Relaxed structures: Fm-3m NaF(100) on R-3m BaSiF6(11-20)

8 cells of NaF(100) on 3 of BaSiF6(11-20), with [001] along [1-10-1]; the film is strained by +4.8% and −1.0% in the plane and −0.4% along its normal. The learned potential PET-MAD placed the film on the substrate, for up to three pairs of terminations. DFT then relaxed up to 6 Å on each side of the interface, with the rest of the substrate held and the rest of the film rigid, and the same atoms of each slab alone.

The interface (18 Ba, 172 F, 64 Na and 18 Si atoms), relaxed in r2SCAN+rVV10:
272
Lattice="4.7223 0 0 0.7502 18.1481 0 0 0 51.84" pbc="T T F"
F 3.409 0.625 6.734
F 4.707 5.421 6.738
F 2.085 6.674 6.734
F 3.383 11.47 6.738
F 0.761 12.723 6.734
F 2.059 17.52 6.738
F 1.574 1.524 7.894
F 1.827 4.521 7.89
Si 1.039 6.047 7.866
F 4.972 7.573 7.894
F 0.503 10.57 7.89
Si 4.437 12.096 7.866
F 3.648 13.622 7.894
F 3.902 16.619 7.89
Si 3.113 18.146 7.866
Ba 4.063 3.023 8.015
Ba 2.739 9.073 8.015
Ba 1.415 15.122 8.015
F 3.416 0.566 9.1
F 4.716 5.48 9.106
F 2.092 6.616 9.1
F 3.392 11.53 9.106
F 0.768 12.665 9.1
F 2.068 17.579 9.106
F 0.616 2.49 10.361
F 2.782 3.558 10.361
F 4.014 8.54 10.361
F 1.458 9.608 10.361
F 2.69 14.589 10.361
F 4.856 15.657 10.361
Ba 0.001 -0.001 11.501
F 2.403 1.486 11.546
F 0.998 4.563 11.545
Ba 3.399 6.048 11.501
F 1.079 7.535 11.546
F 4.396 10.612 11.545
Ba 2.075 12.098 11.501
F 4.477 13.585 11.546
F 3.072 16.661 11.545
Si 1.7 3.024 11.556
Si 0.376 9.074 11.556
Si 3.774 15.123 11.556
F 0.612 2.489 12.735
F 2.786 3.56 12.735
F 4.01 8.538 12.735
F 1.462 9.61 12.735
F 2.686 14.588 12.735
F 4.861 15.659 12.735
F 3.448 0.536 13.926
F 4.672 5.514 13.926
F 2.124 6.585 13.926
F 3.348 11.563 13.926
F 0.8 12.634 13.926
F 2.024 17.612 13.926
Si 2.361 0 15.113
F 1.655 1.543 15.113
Ba 4.06 3.025 15.113
F 1.743 4.506 15.113
Si 1.037 6.049 15.113
F 0.331 7.592 15.113
Ba 2.736 9.074 15.113
F 5.141 10.556 15.113
Si 4.435 12.099 15.113
F 3.729 13.642 15.113
Ba 1.412 15.123 15.113
F 3.817 16.605 15.113
F 3.448 0.536 16.301
F 4.672 5.514 16.301
F 2.124 6.585 16.301
F 3.348 11.563 16.301
F 0.8 12.634 16.301
F 2.024 17.612 16.301
F 0.612 2.489 17.491
F 2.786 3.56 17.491
F 4.01 8.538 17.491
F 1.462 9.61 17.491
F 2.686 14.588 17.491
F 4.861 15.659 17.491
Ba 0 0 18.679
F 2.405 1.482 18.679
Si 1.699 3.025 18.679
F 0.993 4.568 18.679
Ba 3.398 6.049 18.679
F 1.081 7.531 18.679
Si 0.375 9.074 18.679
F 4.391 10.617 18.679
Ba 2.074 12.099 18.679
F 4.479 13.58 18.679
Si 3.773 15.123 18.679
F 3.067 16.666 18.679
F 0.612 2.489 19.866
F 2.786 3.56 19.866
F 4.01 8.538 19.866
F 1.462 9.61 19.866
F 2.686 14.588 19.866
F 4.861 15.659 19.866
F 3.448 0.536 21.057
F 4.672 5.514 21.057
F 2.124 6.585 21.057
F 3.348 11.563 21.057
F 0.8 12.634 21.057
F 2.024 17.612 21.057
Si 1.028 6.056 22.241
F 0.336 7.598 22.214
F 5.137 10.556 22.239
Si 4.436 12.098 22.233
F 3.814 16.595 22.218
Si 3.122 18.137 22.241
F 1.663 1.523 22.257
Ba 4.06 3.024 22.267
F 1.734 4.521 22.259
Ba 2.742 9.066 22.252
F 3.734 13.638 22.26
Ba 1.407 15.131 22.252
F 3.467 0.512 23.421
F 4.656 5.536 23.421
F 2.09 6.618 23.441
F 3.339 11.58 23.412
F 0.798 12.629 23.42
F 2.057 17.579 23.442
F 0.638 2.458 24.626
F 2.761 3.591 24.632
F 4.123 8.475 24.597
F 4.74 15.719 24.593
F 1.533 9.565 24.701
F 2.626 14.63 24.696
F 4.348 10.647 25.691
F 4.516 13.55 25.674
F 2.479 1.495 25.845
Si 1.699 3.022 25.825
F 0.918 4.55 25.845
Si 5.08 9.111 25.845
Ba 2.071 12.1 25.756
Si 3.791 15.087 25.849
Ba 3.351 6.077 25.858
Ba 0.797 18.119 25.859
F 1.096 7.58 26.046
F 3.052 16.618 26.053
F 3.906 8.625 26.928
F 4.963 15.575 26.931
F 0.639 2.414 26.973
F 2.759 3.634 26.969
F 1.331 9.814 27.025
F 2.812 14.384 27.027
F 3.05 6.337 28.562
F 1.104 17.856 28.562
Na 3.077 8.739 29.016
F 3.196 11.047 29.026
F 0.959 13.145 29.023
Na 1.078 15.453 29.015
Na 0.48 1.978 29.146
Na 2.925 4.066 29.145
Na 0.688 6.426 29.116
Na 0.811 10.858 29.134
Na 3.343 13.334 29.133
Na 3.466 17.766 29.117
F 2.844 1.815 29.259
F 0.561 4.229 29.259
F 0.75 8.6 29.33
F 3.405 15.593 29.331
F 0.473 1.86 31.434
F 2.932 4.185 31.433
F 0.669 6.412 31.425
Na 3.032 6.432 31.43
F 3.109 8.672 31.392
F 0.843 10.964 31.413
Na 3.202 10.962 31.36
Na 0.953 13.23 31.359
F 3.312 13.229 31.413
F 1.046 15.52 31.392
Na 1.123 17.76 31.43
F 3.486 17.781 31.425
Na 2.835 1.894 31.457
Na 0.57 4.15 31.457
Na 0.747 8.691 31.479
Na 3.409 15.502 31.479
Na 0.475 1.883 33.711
F 2.836 1.892 33.715
F 0.57 4.153 33.715
Na 2.931 4.161 33.711
Na 0.665 6.424 33.708
F 3.027 6.429 33.698
F 0.754 8.692 33.72
Na 3.115 8.702 33.696
Na 0.848 10.972 33.688
F 3.209 10.957 33.683
F 0.947 13.236 33.683
Na 3.308 13.22 33.688
Na 1.041 15.49 33.696
F 3.402 15.501 33.72
F 1.129 17.763 33.698
Na 3.491 17.768 33.708
F 0.476 1.888 35.979
Na 2.837 1.888 35.979
Na 0.569 4.156 35.979
F 2.93 4.156 35.979
F 0.663 6.425 35.979
Na 3.024 6.425 35.979
Na 0.757 8.693 35.979
F 3.118 8.693 35.979
F 0.851 10.962 35.979
Na 3.212 10.962 35.979
Na 0.944 13.23 35.979
F 3.305 13.23 35.979
F 1.038 15.499 35.979
Na 3.399 15.499 35.979
Na 1.132 17.767 35.979
F 3.493 17.767 35.979
Na 0.476 1.888 38.242
F 2.837 1.888 38.242
F 0.569 4.156 38.242
Na 2.93 4.156 38.242
Na 0.663 6.425 38.242
F 3.024 6.425 38.242
F 0.757 8.693 38.242
Na 3.118 8.693 38.242
Na 0.851 10.962 38.242
F 3.212 10.962 38.242
F 0.944 13.23 38.242
Na 3.305 13.23 38.242
Na 1.038 15.499 38.242
F 3.399 15.499 38.242
F 1.132 17.767 38.242
Na 3.493 17.767 38.242
F 0.476 1.888 40.506
Na 2.837 1.888 40.506
Na 0.569 4.156 40.506
F 2.93 4.156 40.506
F 0.663 6.425 40.506
Na 3.024 6.425 40.506
Na 0.757 8.693 40.506
F 3.118 8.693 40.506
F 0.851 10.962 40.506
Na 3.212 10.962 40.506
Na 0.944 13.23 40.506
F 3.305 13.23 40.506
F 1.038 15.499 40.506
Na 3.399 15.499 40.506
Na 1.132 17.767 40.506
F 3.493 17.767 40.506
Na 0.482 1.891 42.786
F 2.841 1.892 42.781
F 0.573 4.16 42.781
Na 2.937 4.159 42.786
Na 0.67 6.428 42.786
F 3.028 6.429 42.781
F 0.761 8.697 42.781
Na 3.125 8.696 42.786
Na 0.857 10.965 42.786
F 3.216 10.966 42.781
F 0.948 13.234 42.781
Na 3.312 13.233 42.786
Na 1.045 15.502 42.786
F 3.403 15.503 42.781
F 1.136 17.771 42.781
Na 3.5 17.77 42.786
Na 2.836 1.887 45.048
Na 0.569 4.155 45.048
Na 3.024 6.424 45.048
Na 0.756 8.692 45.048
Na 3.211 10.961 45.048
Na 0.944 13.229 45.048
Na 3.399 15.498 45.048
Na 1.131 17.766 45.048
F 0.476 1.888 45.079
F 2.93 4.157 45.079
F 0.663 6.425 45.079
F 3.118 8.694 45.079
F 0.851 10.962 45.079
F 3.306 13.231 45.079
F 1.038 15.499 45.079
F 3.493 17.768 45.079

The strained slab of Fm-3m NaF(100) alone (64 F and 64 Na atoms), relaxed in r2SCAN+rVV10:
128
Lattice="4.7223 0 0 0.7502 18.1481 0 0 0 30.24" pbc="T T F"
F 2.837 1.889 7.143
F 0.569 4.156 7.145
F 3.024 6.425 7.145
F 0.756 8.693 7.146
F 3.21 10.961 7.145
F 0.946 13.232 7.145
F 3.403 15.499 7.146
F 1.137 17.768 7.144
Na 0.476 1.889 7.174
Na 2.929 4.156 7.176
Na 0.664 6.423 7.177
Na 3.118 8.693 7.178
Na 0.849 10.962 7.175
Na 3.309 13.231 7.176
Na 1.041 15.5 7.177
Na 3.495 17.768 7.177
F 0.478 1.889 9.444
Na 2.838 1.889 9.437
Na 0.57 4.157 9.441
F 2.93 4.157 9.444
F 0.666 6.424 9.444
Na 3.028 6.425 9.441
Na 0.758 8.694 9.441
F 3.12 8.694 9.445
F 0.851 10.962 9.445
Na 3.21 10.96 9.44
Na 0.955 13.231 9.441
F 3.306 13.229 9.445
F 1.042 15.499 9.446
Na 3.404 15.498 9.443
Na 1.136 17.766 9.44
F 3.497 17.768 9.445
Na 0.477 1.889 11.72
F 2.84 1.89 11.72
F 0.572 4.158 11.72
Na 2.933 4.158 11.721
Na 0.663 6.426 11.722
F 3.029 6.426 11.72
F 0.761 8.694 11.719
Na 3.118 8.694 11.723
Na 0.851 10.962 11.72
F 3.213 10.962 11.722
F 0.947 13.231 11.721
Na 3.308 13.229 11.721
Na 1.041 15.5 11.723
F 3.402 15.5 11.721
F 1.135 17.768 11.72
Na 3.497 17.768 11.721
F 0.478 1.889 13.997
Na 2.839 1.889 13.997
Na 0.572 4.157 13.997
F 2.933 4.157 13.997
F 0.665 6.426 13.997
Na 3.027 6.426 13.997
Na 0.759 8.694 13.997
F 3.12 8.694 13.997
F 0.853 10.963 13.997
Na 3.214 10.963 13.997
Na 0.947 13.232 13.997
F 3.308 13.232 13.997
F 1.041 15.5 13.997
Na 3.402 15.5 13.997
Na 1.134 17.768 13.997
F 3.495 17.768 13.997
Na 0.478 1.889 16.26
F 2.839 1.889 16.26
F 0.572 4.157 16.26
Na 2.933 4.157 16.26
Na 0.665 6.426 16.26
F 3.027 6.426 16.26
F 0.759 8.694 16.26
Na 3.12 8.694 16.26
Na 0.853 10.963 16.26
F 3.214 10.963 16.26
F 0.947 13.232 16.26
Na 3.308 13.232 16.26
Na 1.041 15.5 16.26
F 3.402 15.5 16.26
F 1.134 17.768 16.26
Na 3.495 17.768 16.26
F 0.478 1.889 18.523
Na 2.839 1.889 18.523
Na 0.572 4.157 18.523
F 2.933 4.157 18.523
F 0.665 6.426 18.523
Na 3.027 6.426 18.523
Na 0.759 8.694 18.523
F 3.12 8.694 18.523
F 0.853 10.963 18.523
Na 3.214 10.963 18.523
Na 0.947 13.232 18.523
F 3.308 13.232 18.523
F 1.041 15.5 18.523
Na 3.402 15.5 18.523
Na 1.134 17.768 18.523
F 3.495 17.768 18.523
Na 0.485 1.892 20.803
F 2.843 1.893 20.799
F 0.576 4.161 20.799
Na 2.94 4.16 20.803
Na 0.672 6.429 20.803
F 3.03 6.43 20.799
F 0.763 8.698 20.799
Na 3.127 8.697 20.803
Na 0.86 10.966 20.803
F 3.218 10.967 20.799
F 0.951 13.235 20.799
Na 3.315 13.234 20.803
Na 1.047 15.503 20.803
F 3.406 15.504 20.799
F 1.138 17.772 20.799
Na 3.502 17.771 20.803
F 0.478 1.889 23.097
Na 2.839 1.888 23.066
Na 0.571 4.157 23.066
F 2.933 4.158 23.097
F 0.666 6.426 23.097
Na 3.026 6.425 23.066
Na 0.759 8.694 23.066
F 3.12 8.695 23.097
F 0.853 10.963 23.097
Na 3.214 10.962 23.066
Na 0.946 13.23 23.066
F 3.308 13.232 23.097
F 1.041 15.5 23.097
Na 3.401 15.499 23.066
Na 1.134 17.767 23.066
F 3.496 17.769 23.097
